Relaxed crystal structures

Na5AuO2Se (P4/mmm), relaxed in r2SCAN+rVV10:
{"group": "P4/mmm", "cell": {"a": 4.562, "c": 8.496}, "sites": [["Na", "1a", 0, 0, 0], ["Na", "4i", 0, 0.5, 0.2383], ["Au", "1b", 0, 0, 0.5], ["O", "2g", 0, 0, 0.2649], ["Se", "1c", 0.5, 0.5, 0]]}

Na2BaSrAs2 (P4/nmm), relaxed in r2SCAN+rVV10:
{"group": "P4/nmm", "origin": 2, "cell": {"a": 4.637, "c": 15.858}, "sites": [["Na", "4f", 0.75, 0.25, 0.2558], ["Ba", "2c", 0.25, 0.25, 0.0802], ["Sr", "2c", 0.25, 0.25, 0.5749], ["As", "2c", 0.25, 0.25, 0.8672], ["As", "2c", 0.25, 0.25, 0.3786]]}

Na2BaCaAs2 (P4/nmm), relaxed in r2SCAN+rVV10:
{"group": "P4/nmm", "origin": 2, "cell": {"a": 4.537, "c": 15.848}, "sites": [["Na", "4f", 0.75, 0.25, 0.2614], ["Ba", "2c", 0.25, 0.25, 0.0804], ["Ca", "2c", 0.25, 0.25, 0.5686], ["As", "2c", 0.25, 0.25, 0.864], ["As", "2c", 0.25, 0.25, 0.3857]]}

Na2RaSrAs2 (P4/nmm), relaxed in r2SCAN+rVV10:
{"group": "P4/nmm", "origin": 2, "cell": {"a": 4.689, "c": 15.99}, "sites": [["Na", "4f", 0.75, 0.25, 0.2596], ["Ra", "2c", 0.25, 0.25, 0.0812], ["Sr", "2c", 0.25, 0.25, 0.574], ["As", "2c", 0.25, 0.25, 0.8608], ["As", "2c", 0.25, 0.25, 0.3802]]}

Na2SrCaAs2 (P4/nmm), relaxed in r2SCAN+rVV10:
{"group": "P4/nmm", "origin": 2, "cell": {"a": 4.43, "c": 15.703}, "sites": [["Na", "4f", 0.75, 0.25, 0.2554], ["Sr", "2c", 0.25, 0.25, 0.0769], ["Ca", "2c", 0.25, 0.25, 0.5701], ["As", "2c", 0.25, 0.25, 0.8743], ["As", "2c", 0.25, 0.25, 0.3839]]}
